Relaxed structures from a DFT study of these cases:
- a regular Si-Si bond with added H and OH near the interface of nitrided SiO2 on Si(001)
- a regular Si-Si bond near the interface of nitrided SiO2 on Si(001)

They can include metastable forms and reference structures, such as a clean host or a free molecule. Learned potentials proposed many of the starting structures, and made any amorphous part.

A periodic cell (H7N9O80Si169, charge -1, net moment 1 μB), relaxed in HSE06:
265
Lattice="12.1738 0 0 0 12.1738 0 0.1774 0.0424 29.7856" pbc="T T T"
O 0.733 5.753 0.16
O 4.872 9.839 0.194
O 7.212 2.593 0.332
Si 1.61 0.294 0.386
Si 10.7 11.733 0.355
Si 8.759 3.049 0.579
Si 4.02 5.38 0.578
Si 10.77 7.885 0.622
Si 6.364 10.365 0.634
Si 5.779 1.915 0.682
O 1.284 3.4 0.664
Si 3.424 9.276 0.74
Si 8.497 6.995 0.755
Si 0.07 6.338 1.58
Si 9.791 1.264 1.754
Si 1.408 2.205 1.773
Si 10.941 9.884 1.825
Si 4.855 3.665 1.918
Si 8.612 4.963 1.907
Si 3.753 7.29 1.895
Si 7.349 8.644 1.919
Si 6.101 0.039 2.018
Si 2.418 10.935 1.973
Si 11.639 1.845 3.118
Si 10.56 5.443 3.104
Si 1.835 6.76 3.138
Si 8.025 0.619 3.228
Si 6.736 4.326 3.211
Si 3.08 2.973 3.263
Si 5.557 7.919 3.255
Si 9.164 9.291 3.256
Si 0.594 10.307 3.256
Si 4.234 11.645 3.307
Si 9.854 7.333 4.448
Si 0.033 0.029 4.538
Si 7.379 2.478 4.54
Si 11.057 3.652 4.534
Si 2.429 4.887 4.493
Si 6.147 6.109 4.61
Si 1.247 8.512 4.594
Si 4.895 9.765 4.572
Si 3.7 1.249 4.695
Si 8.575 11.033 4.668
Si 5.575 1.861 5.948
Si 9.206 3.084 5.894
Si 0.663 4.282 5.918
Si 4.268 5.493 5.883
Si 8.028 6.727 5.87
Si 11.595 7.927 5.92
Si 3.083 9.141 5.926
Si 6.718 10.386 5.941
Si 1.834 0.63 5.953
Si 10.426 11.62 5.964
Si 7.376 8.541 7.249
Si 6.14 0.029 7.308
Si 9.804 1.275 7.289
Si 1.26 2.473 7.296
Si 4.913 3.69 7.267
Si 8.6 4.912 7.26
Si 12.214 6.108 7.27
Si 3.69 7.31 7.271
Si 11.016 9.762 7.285
Si 2.472 10.969 7.277
Si 7.983 0.634 8.636
Si 3.096 3.072 8.639
Si 6.746 4.31 8.605
Si 10.407 5.52 8.641
Si 1.862 6.717 8.631
Si 5.539 7.923 8.603
Si 9.18 9.161 8.632
Si 0.669 10.36 8.642
Si 4.296 11.588 8.632
Si 11.615 1.879 8.658
Si 0.059 0.025 9.978
Si 3.682 1.234 9.985
Si 7.364 2.474 9.954
Si 11.025 3.715 10.003
Si 2.493 4.909 9.998
Si 6.138 6.119 9.988
Si 9.784 7.341 10.002
Si 1.267 8.538 9.999
Si 4.913 9.748 9.969
Si 8.581 10.98 9.997
Si 5.53 1.85 11.288
Si 9.182 3.11 11.313
Si 6.734 10.359 11.326
Si 10.423 11.586 11.336
Si 1.867 0.619 11.361
Si 0.684 4.294 11.367
Si 4.306 5.552 11.364
Si 7.957 6.705 11.354
Si 11.61 7.965 11.357
Si 3.098 9.131 11.353
Si 6.114 0.027 12.649
Si 9.842 1.287 12.615
Si 4.953 3.688 12.626
Si 1.285 2.45 12.722
Si 8.578 4.889 12.729
Si 12.239 6.142 12.689
Si 7.322 8.526 12.691
Si 10.996 9.782 12.741
Si 2.445 10.935 12.705
Si 3.711 7.366 12.794
Si 7.986 0.72 13.884
Si 3.182 3.06 13.997
Si 6.714 4.272 14.05
Si 10.443 5.514 14.036
Si 9.123 9.162 14.031
Si 4.278 11.56 14.016
Si 11.608 1.878 14.061
Si 1.835 6.749 14.117
Si 0.642 10.359 14.141
Si 5.561 7.977 14.167
Si 8.456 11.077 15.22
Si 7.364 2.438 15.335
Si 2.535 4.856 15.346
Si 12.18 0.049 15.442
Si 3.746 1.222 15.359
Si 11.058 3.725 15.415
Si 9.779 7.317 15.358
Si 6.155 6.057 15.458
Si 4.953 9.873 15.523
Si 1.174 8.525 15.584
H 8.63 4.771 16.392
H 10.868 9.78 16.36
Si 10.349 11.211 16.529
Si 5.755 1.272 16.586
Si 1.828 0.898 16.682
Si 9.139 3.209 16.65
Si 0.879 3.884 16.662
Si 4.178 5.828 16.706
Si 7.96 6.84 16.701
Si 6.607 11.202 16.664
Si 11.495 7.715 16.849
Si 3.187 8.888 16.783
O 9.789 1.584 16.947
O 3.711 7.362 17.017
O 7.263 8.402 16.994
O 1.338 2.385 17.195
H 10.372 1.566 17.71
H 5.563 1.808 17.962
O 0.769 4.815 17.99
O 2.258 12.132 17.963
O 4.226 5.172 18.208
N 10.001 11.164 18.242
O 8.861 3.507 18.282
N 7.227 10.778 18.296
N 3.034 9.497 18.427
O 0.42 10.369 18.427
Si 7.074 9.057 18.469
Si 1.953 10.778 18.8
Si 8.406 6.617 18.996
O 5.592 8.76 19.024
Si 8.52 11.657 19.024
O 8.27 1.098 19.245
Si 11.181 7.412 19.245
Si 11.212 10.477 19.264
O 8.13 8.214 19.393
Si 0.848 5.185 19.547
Si 8.341 2.698 19.561
O 7.161 5.756 19.554
Si 4.095 8.744 19.587
Si 3.813 5.596 19.723
N 9.948 6.165 19.683
O 0.423 6.748 19.731
O 3.73 7.2 19.927
O 6.856 3.196 20.043
O 2.353 4.984 20.099
N 10.973 8.941 20.103
O 11.885 4.305 20.3
O 1.994 11.056 20.393
O 11.334 11.647 20.404
Si 6.533 4.695 20.579
O 8.753 11.162 20.566
Si 10.363 4.756 20.701
O 4.939 4.93 20.683
N 9.39 3.263 20.845
O 4.041 9.608 20.969
Si 10.062 11.64 21.411
Si 2.917 10.571 21.624
Si 10.713 8.966 21.821
O 7.32 4.999 21.97
O 9.83 0.855 22.112
Si 9.325 2.361 22.337
O 10.496 5.297 22.251
O 9.416 8.137 22.302
O 3.479 11.921 22.313
O 10.425 10.455 22.422
O 12.013 8.462 22.649
O 2.135 9.715 22.741
O 5.84 0.501 23.099
O 7.867 2.207 23.076
O 10.399 2.965 23.371
Si 7.027 5.644 23.411
Si 10.984 4.454 23.542
O 5.431 5.528 23.491
Si 4.304 0.3 23.569
O 0.418 4.421 23.637
O 7.402 7.208 23.59
Si 0.939 9.122 23.628
Si 8.719 8.143 23.768
Si 6.981 1.212 24.007
O 2.887 5.25 24.03
O 3.839 1.747 24.172
O 8.374 9.629 24.344
O 7.89 0.047 24.609
O 7.767 4.777 24.565
O 1.432 7.945 24.622
O 0.373 10.3 24.571
Si 1.565 4.645 24.734
Si 4.362 5.425 24.659
H 9.622 7.508 24.721
O 4.161 11.38 24.756
O 10.353 5.014 24.918
O 10.273 11.43 25.099
O 6.169 1.945 25.246
Si 8.72 10.977 25.181
Si 4.614 2.445 25.443
O 4.648 4.065 25.492
O 4.524 6.77 25.54
O 1.88 3.306 25.573
Si 8.959 4.633 25.654
Si 11.653 10.917 25.749
O 1.092 5.667 25.868
O 5.352 9.38 25.92
Si 0.894 7.238 25.972
O 11.498 7.437 26.248
Si 4.353 10.646 26.162
O 9.036 3.143 26.28
Si 5.259 7.855 26.492
O 0.328 12.056 26.509
O 2.976 9.998 26.734
O 8.367 10.761 26.742
O 6.734 7.362 26.844
N 3.767 2.046 26.913
O 8.706 5.649 26.863
O 11.261 9.871 26.909
Si 2.286 2.934 27.094
O 1.69 7.782 27.253
O 9.215 8.187 27.275
Si 10.811 8.399 27.34
O 4.834 11.747 27.266
O 10.794 1.508 27.501
Si 8.149 7.002 27.51
Si 9.387 2.273 27.607
O 1.15 2.017 27.74
Si 12.233 0.85 27.779
H 7.267 1.343 27.798
O 4.285 7.949 27.784
Si 2.862 8.736 27.752
N 8.231 1.05 27.874
Si 4.202 0.851 28.064
O 2.332 4.235 28.08
Si 8.445 11.554 28.148
O 11.335 8.098 28.823
O 9.527 3.314 28.857
O 9.865 11.341 28.919
O 2.944 0.43 28.993
O 5.34 1.484 29.024
O 7.954 6.781 29.083
O 7.304 10.861 29.06
H 5.096 5.624 29.198
O 2.566 9.188 29.258
N 0.208 0.119 29.363
Si 2.08 4.691 29.633

A periodic cell (H7N9O80Si169, charge -2), relaxed in HSE06:
265
Lattice="12.1738 0 0 0 12.1738 0 0.1774 0.0424 29.7856" pbc="T T T"
O 0.729 5.752 0.157
O 4.871 9.839 0.193
O 7.21 2.598 0.328
Si 1.611 0.296 0.385
Si 10.701 11.73 0.355
Si 8.759 3.047 0.582
Si 4.014 5.38 0.577
Si 10.766 7.887 0.616
Si 6.365 10.361 0.636
Si 5.777 1.917 0.68
O 1.278 3.397 0.66
Si 3.422 9.277 0.74
Si 8.493 6.998 0.754
Si 0.065 6.341 1.578
Si 9.789 1.262 1.755
Si 1.405 2.205 1.774
Si 10.94 9.884 1.825
Si 4.852 3.666 1.918
Si 8.609 4.966 1.905
Si 3.749 7.291 1.894
Si 7.347 8.643 1.925
Si 6.1 0.04 2.014
Si 2.417 10.937 1.973
Si 11.637 1.847 3.119
Si 10.556 5.447 3.104
Si 1.829 6.763 3.138
Si 8.022 0.621 3.23
Si 6.734 4.33 3.211
Si 3.076 2.976 3.264
Si 5.551 7.921 3.257
Si 9.162 9.295 3.258
Si 0.592 10.311 3.257
Si 4.234 11.65 3.307
Si 0.03 0.033 4.54
Si 7.376 2.481 4.54
Si 11.054 3.657 4.534
Si 2.425 4.892 4.494
Si 9.852 7.337 4.451
Si 6.144 6.112 4.612
Si 1.244 8.516 4.595
Si 4.891 9.769 4.574
Si 3.697 1.253 4.695
Si 8.572 11.036 4.672
Si 5.571 1.867 5.95
Si 9.204 3.089 5.896
Si 0.659 4.287 5.92
Si 4.263 5.499 5.886
Si 8.024 6.733 5.873
Si 11.592 7.933 5.924
Si 3.079 9.148 5.929
Si 6.714 10.39 5.944
Si 1.831 0.635 5.956
Si 10.423 11.626 5.968
Si 6.135 0.034 7.31
Si 9.8 1.281 7.294
Si 1.256 2.479 7.299
Si 4.909 3.696 7.269
Si 8.597 4.917 7.262
Si 12.21 6.114 7.273
Si 3.685 7.317 7.273
Si 7.373 8.547 7.254
Si 11.014 9.769 7.29
Si 2.468 10.975 7.282
Si 7.977 0.638 8.64
Si 3.092 3.081 8.643
Si 6.742 4.317 8.607
Si 10.403 5.528 8.645
Si 1.858 6.726 8.635
Si 5.534 7.931 8.606
Si 9.178 9.168 8.638
Si 4.291 11.598 8.638
Si 11.611 1.888 8.664
Si 0.666 10.369 8.651
Si 12.23 0.036 9.987
Si 3.674 1.245 9.992
Si 7.356 2.48 9.956
Si 11.021 3.724 10.009
Si 2.487 4.917 10.003
Si 6.134 6.127 9.989
Si 9.783 7.348 10.009
Si 1.263 8.545 10.008
Si 4.911 9.757 9.974
Si 8.581 10.987 10.005
Si 5.521 1.863 11.295
Si 9.173 3.117 11.312
Si 6.735 10.361 11.333
Si 10.421 11.597 11.348
Si 1.862 0.632 11.374
Si 0.679 4.307 11.377
Si 4.304 5.562 11.366
Si 7.951 6.713 11.358
Si 11.607 7.971 11.369
Si 3.097 9.139 11.358
Si 6.113 0.036 12.646
Si 9.843 1.305 12.622
Si 4.94 3.701 12.637
Si 1.274 2.465 12.737
Si 8.573 4.895 12.726
Si 12.234 6.15 12.707
Si 7.327 8.531 12.705
Si 2.434 10.94 12.711
Si 3.706 7.371 12.797
Si 10.995 9.793 12.751
Si 7.979 0.742 13.882
Si 3.168 3.085 14.018
Si 10.418 5.548 14.043
Si 9.125 9.172 14.048
Si 4.278 11.563 14.007
Si 11.592 1.921 14.086
Si 6.706 4.292 14.053
Si 1.832 6.776 14.13
Si 5.558 7.979 14.174
Si 0.642 10.356 14.156
Si 8.45 11.099 15.209
Si 3.747 1.225 15.345
Si 7.361 2.459 15.336
Si 12.165 0.061 15.419
Si 11.065 3.791 15.445
Si 2.51 4.885 15.37
Si 9.84 7.36 15.391
Si 6.16 6.069 15.482
Si 4.94 9.877 15.524
Si 1.114 8.509 15.617
H 10.863 9.791 16.285
H 8.617 4.798 16.402
Si 10.356 11.181 16.501
Si 5.753 1.278 16.578
Si 1.823 0.886 16.651
Si 9.141 3.235 16.652
Si 0.875 3.901 16.707
Si 4.169 5.834 16.725
Si 7.999 6.845 16.694
Si 6.605 11.205 16.657
Si 11.674 7.188 16.795
Si 3.159 8.884 16.768
O 9.771 1.611 16.933
O 3.724 7.374 17.027
O 7.28 8.405 16.991
O 1.336 2.366 17.147
H 10.409 1.588 17.651
O 2.262 12.128 17.939
H 5.552 1.81 17.954
O 0.861 4.642 18.145
O 4.191 5.18 18.234
N 10.005 11.151 18.219
O 8.859 3.522 18.288
N 7.23 10.782 18.288
N 3.036 9.5 18.419
O 0.425 10.367 18.4
Si 7.087 9.058 18.464
Si 1.952 10.779 18.778
Si 8.43 6.618 18.993
O 5.601 8.772 19.02
Si 8.533 11.657 19.003
O 8.284 1.098 19.243
Si 11.211 7.376 19.182
Si 11.216 10.456 19.234
O 8.131 8.213 19.398
O 7.175 5.758 19.548
Si 8.353 2.697 19.559
Si 0.874 5.159 19.649
Si 4.102 8.755 19.574
N 9.954 6.147 19.703
Si 3.818 5.609 19.758
O 0.435 6.721 19.769
O 3.747 7.216 19.944
O 6.867 3.193 20.048
N 10.992 8.922 20.072
O 2.381 5.007 20.223
O 11.899 4.314 20.429
O 1.992 11.069 20.374
O 11.34 11.633 20.376
O 8.76 11.161 20.55
Si 6.552 4.699 20.571
Si 10.356 4.767 20.736
O 4.963 4.942 20.695
N 9.399 3.254 20.854
O 4.043 9.625 20.958
Si 10.076 11.627 21.387
Si 2.909 10.579 21.603
Si 10.722 8.95 21.778
O 7.336 4.996 21.97
O 9.85 0.836 22.111
Si 9.344 2.342 22.334
O 10.434 5.299 22.301
O 9.417 8.135 22.275
O 3.467 11.926 22.309
O 10.439 10.438 22.396
O 12.008 8.444 22.639
O 2.124 9.724 22.723
O 5.835 0.505 23.089
O 7.886 2.186 23.082
O 10.411 2.946 23.381
Si 7.042 5.639 23.406
O 5.444 5.532 23.493
Si 4.299 0.304 23.557
O 0.407 4.439 23.645
Si 10.97 4.445 23.559
O 7.423 7.199 23.599
Si 0.931 9.121 23.605
Si 8.744 8.135 23.747
Si 6.982 1.203 24.001
O 2.893 5.244 24.017
O 3.836 1.75 24.166
O 8.391 9.615 24.342
O 7.768 4.765 24.568
Si 4.366 5.424 24.649
O 1.434 7.955 24.612
O 0.364 10.297 24.556
O 7.867 12.198 24.616
Si 1.567 4.651 24.727
H 9.66 7.503 24.691
O 4.165 11.388 24.752
O 10.356 4.981 24.956
O 10.268 11.439 25.094
O 6.167 1.941 25.239
Si 8.72 10.967 25.176
Si 4.615 2.445 25.435
O 4.649 4.066 25.488
O 4.517 6.771 25.534
O 1.877 3.31 25.567
Si 8.948 4.615 25.665
Si 11.647 10.912 25.734
O 1.122 5.678 25.869
O 5.35 9.382 25.915
Si 0.901 7.246 25.961
O 11.503 7.426 26.244
Si 4.356 10.653 26.156
O 9.01 3.123 26.292
Si 5.254 7.855 26.483
O 0.324 12.044 26.505
O 2.978 10.01 26.732
O 8.374 10.749 26.74
O 6.727 7.36 26.842
N 3.765 2.046 26.906
O 8.684 5.629 26.876
O 11.249 9.862 26.89
Si 2.282 2.933 27.086
O 1.684 7.802 27.247
O 9.214 8.168 27.258
Si 10.808 8.39 27.327
O 4.838 11.752 27.264
O 10.79 1.497 27.496
Si 8.14 6.994 27.507
Si 9.381 2.258 27.613
O 1.145 2.011 27.725
Si 2.861 8.747 27.747
Si 12.231 0.841 27.773
H 7.264 1.326 27.814
O 4.28 7.953 27.776
N 8.229 1.034 27.888
Si 4.202 0.855 28.059
O 2.327 4.23 28.079
Si 8.448 11.537 28.149
O 11.326 8.101 28.815
O 9.532 3.303 28.86
O 9.87 11.329 28.919
O 2.943 0.435 28.99
O 5.339 1.49 29.019
O 7.945 6.792 29.083
O 7.308 10.841 29.058
H 5.086 5.626 29.195
O 2.567 9.195 29.255
N 0.209 0.117 29.359
Si 2.075 4.689 29.632

A periodic cell (H5N9O79Si169), relaxed in r2SCAN:
262
Lattice="12.1738 0 0 0 12.1738 0 0.1774 0.0424 29.7856" pbc="T T T"
O 0.751 5.768 0.12
O 4.872 9.839 0.161
O 7.225 2.594 0.303
Si 10.711 11.708 0.329
Si 1.626 0.28 0.362
Si 4.038 5.379 0.546
Si 8.776 3.041 0.561
O 1.281 3.41 0.642
Si 10.773 7.878 0.584
Si 6.369 10.354 0.608
Si 5.795 1.908 0.663
Si 8.492 6.998 0.725
Si 3.424 9.272 0.71
Si 0.076 6.337 1.545
Si 9.797 1.247 1.728
Si 1.413 2.203 1.74
Si 10.947 9.868 1.806
Si 4.858 3.659 1.892
Si 8.614 4.963 1.877
Si 3.758 7.287 1.867
Si 7.351 8.639 1.907
Si 6.11 0.03 1.996
Si 2.424 10.927 1.958
Si 11.645 1.836 3.092
Si 10.56 5.441 3.08
Si 1.838 6.753 3.111
Si 8.029 0.612 3.21
Si 3.08 2.967 3.239
Si 6.739 4.323 3.186
Si 5.555 7.915 3.237
Si 9.168 9.284 3.242
Si 0.598 10.298 3.238
Si 4.242 11.638 3.289
Si 9.853 7.324 4.437
Si 0.033 0.022 4.519
Si 7.377 2.474 4.519
Si 11.052 3.647 4.508
Si 2.426 4.881 4.472
Si 6.144 6.102 4.591
Si 1.247 8.501 4.576
Si 4.893 9.758 4.559
Si 3.697 1.243 4.675
Si 8.574 11.025 4.652
Si 1.831 0.622 5.939
Si 5.569 1.862 5.932
Si 9.203 3.082 5.875
Si 0.656 4.278 5.897
Si 4.263 5.488 5.869
Si 8.02 6.722 5.858
Si 11.595 7.917 5.908
Si 3.079 9.133 5.914
Si 6.717 10.379 5.927
Si 10.423 11.615 5.946
Si 8.592 4.908 7.249
Si 7.363 8.534 7.242
Si 6.131 0.025 7.288
Si 9.797 1.272 7.269
Si 1.253 2.47 7.276
Si 4.907 3.689 7.261
Si 12.21 6.099 7.264
Si 3.682 7.303 7.263
Si 11.005 9.755 7.267
Si 2.459 10.957 7.268
Si 7.973 0.637 8.614
Si 11.609 1.875 8.639
Si 3.084 3.07 8.629
Si 6.74 4.317 8.606
Si 10.397 5.515 8.634
Si 1.858 6.71 8.631
Si 5.525 7.92 8.603
Si 9.169 9.155 8.62
Si 0.648 10.348 8.634
Si 4.287 11.582 8.615
Si 7.354 2.472 9.943
Si 12.22 0.022 9.962
Si 3.67 1.227 9.966
Si 11.018 3.705 9.992
Si 2.493 4.902 10.004
Si 6.131 6.126 10.003
Si 9.769 7.337 9.999
Si 1.232 8.525 10.001
Si 4.887 9.746 9.965
Si 8.565 10.983 9.972
Si 1.858 0.608 11.345
Si 5.512 1.854 11.271
Si 9.176 3.096 11.304
Si 3.05 9.148 11.347
Si 6.719 10.37 11.302
Si 10.403 11.588 11.314
Si 0.672 4.29 11.362
Si 4.305 5.548 11.385
Si 7.952 6.726 11.375
Si 11.58 7.94 11.379
Si 6.077 0.028 12.624
Si 9.819 1.271 12.616
Si 4.963 3.67 12.649
Si 1.305 2.446 12.694
Si 8.566 4.875 12.719
Si 12.196 6.1 12.725
Si 7.322 8.576 12.701
Si 10.977 9.793 12.725
Si 2.407 10.946 12.734
Si 3.65 7.383 12.771
Si 7.944 0.684 13.868
Si 11.644 1.827 14.018
Si 3.175 3.062 14.007
Si 4.258 11.578 14.018
Si 6.745 4.241 14.074
Si 10.398 5.427 14.092
Si 1.79 6.753 14.125
Si 5.5 8.037 14.097
Si 9.141 9.201 14.059
Si 0.584 10.361 14.17
Si 2.483 4.855 15.341
Si 6.043 6.092 15.324
Si 9.759 7.304 15.325
Si 8.511 11.13 15.299
Si 3.751 1.238 15.377
Si 7.399 2.385 15.395
Si 12.17 0.055 15.504
Si 11.04 3.585 15.46
Si 4.931 9.899 15.528
Si 1.115 8.53 15.589
Si 7.804 6.963 16.506
Si 5.748 1.271 16.64
Si 1.842 0.932 16.714
Si 9.405 2.397 16.653
Si 0.86 3.889 16.707
Si 4.128 5.866 16.658
Si 6.614 11.198 16.71
Si 10.104 12.171 16.68
Si 3.137 8.929 16.768
Si 11.312 8.047 16.902
O 3.657 7.395 16.983
O 7.301 8.447 17.04
H 10.729 9.416 16.988
O 1.368 2.417 17.25
O 8.129 6.077 17.836
H 5.556 1.823 18.008
O 0.748 4.877 17.996
O 2.284 12.191 18.003
O 9.238 3.132 18.137
O 4.276 5.235 18.159
N 9.949 11.386 18.259
N 2.993 9.547 18.406
O 0.387 10.481 18.382
N 7.203 10.76 18.373
Si 7.053 9.043 18.539
Si 1.924 10.83 18.807
O 5.542 8.713 18.97
Si 8.453 11.696 19.114
Si 11.172 10.577 19.213
O 8.14 1.131 19.329
Si 11.169 7.431 19.271
Si 8.306 6.508 19.404
Si 8.477 2.731 19.507
O 8.034 8.147 19.494
Si 0.915 5.241 19.564
Si 4.051 8.8 19.565
O 7.084 3.558 19.732
Si 3.891 5.69 19.675
O 0.449 6.801 19.715
N 9.975 6.189 19.827
O 3.639 7.273 19.893
N 10.929 9.005 20.046
O 2.448 5.014 20.058
O 11.984 4.363 20.369
O 1.95 11.061 20.405
O 11.328 11.68 20.415
Si 6.816 5.011 20.463
O 5.197 5.236 20.534
O 8.744 11.165 20.624
N 9.475 3.268 20.841
Si 10.453 4.774 20.785
O 4.06 9.686 20.928
Si 10.076 11.655 21.447
Si 2.914 10.607 21.622
Si 10.721 8.99 21.788
O 7.448 5.039 21.968
O 9.836 0.865 22.146
Si 9.339 2.377 22.349
O 10.534 5.3 22.334
O 9.424 8.148 22.265
O 3.466 11.966 22.298
O 10.454 10.462 22.44
O 12.046 8.466 22.564
O 2.175 9.708 22.733
O 7.857 2.237 23.038
O 5.849 0.516 23.074
O 10.394 2.964 23.412
Si 7.087 5.638 23.419
O 5.492 5.464 23.466
Si 4.311 0.33 23.553
O 0.457 4.378 23.638
Si 11.023 4.433 23.61
O 7.424 7.215 23.601
Si 0.955 9.107 23.589
Si 8.751 8.147 23.752
Si 6.994 1.224 23.984
O 2.933 5.21 23.99
O 3.863 1.781 24.158
O 8.41 9.636 24.317
O 0.377 10.279 24.531
O 7.921 0.059 24.564
O 7.835 4.774 24.567
Si 4.404 5.408 24.63
O 1.434 7.914 24.569
Si 1.615 4.62 24.722
H 9.676 7.505 24.679
O 4.167 11.401 24.731
O 10.423 4.992 24.997
O 10.3 11.454 25.082
O 6.196 1.946 25.239
Si 8.747 10.991 25.154
Si 4.642 2.453 25.445
O 4.681 4.076 25.514
O 4.543 6.785 25.467
O 1.913 3.28 25.563
Si 8.999 4.617 25.685
Si 11.677 10.912 25.72
O 1.144 5.653 25.848
Si 0.913 7.222 25.937
O 5.375 9.386 25.869
Si 4.374 10.648 26.129
O 11.514 7.417 26.216
O 9.044 3.112 26.275
Si 5.279 7.857 26.438
O 0.372 12.041 26.48
O 2.992 10.002 26.696
O 8.377 10.754 26.708
O 6.754 7.348 26.778
N 3.791 2.029 26.905
O 8.725 5.628 26.895
O 11.275 9.863 26.875
Si 2.31 2.915 27.088
O 1.703 7.785 27.214
O 9.228 8.182 27.24
O 4.873 11.732 27.244
Si 10.826 8.388 27.304
O 10.809 1.468 27.474
Si 8.153 7.004 27.487
Si 9.406 2.241 27.599
O 1.168 2.004 27.74
O 4.306 7.948 27.735
Si 2.88 8.736 27.714
Si 12.258 0.826 27.757
H 7.279 1.328 27.819
N 8.244 1.028 27.877
Si 4.229 0.827 28.047
O 2.352 4.231 28.056
Si 8.456 11.529 28.127
O 9.561 3.294 28.841
O 11.355 8.092 28.789
O 9.88 11.303 28.893
O 2.965 0.395 28.969
O 5.368 1.461 29.006
O 7.309 10.829 29.027
O 7.918 6.82 29.061
H 5.119 5.625 29.169
O 2.574 9.183 29.223
N 0.225 0.089 29.339
Si 2.095 4.695 29.606
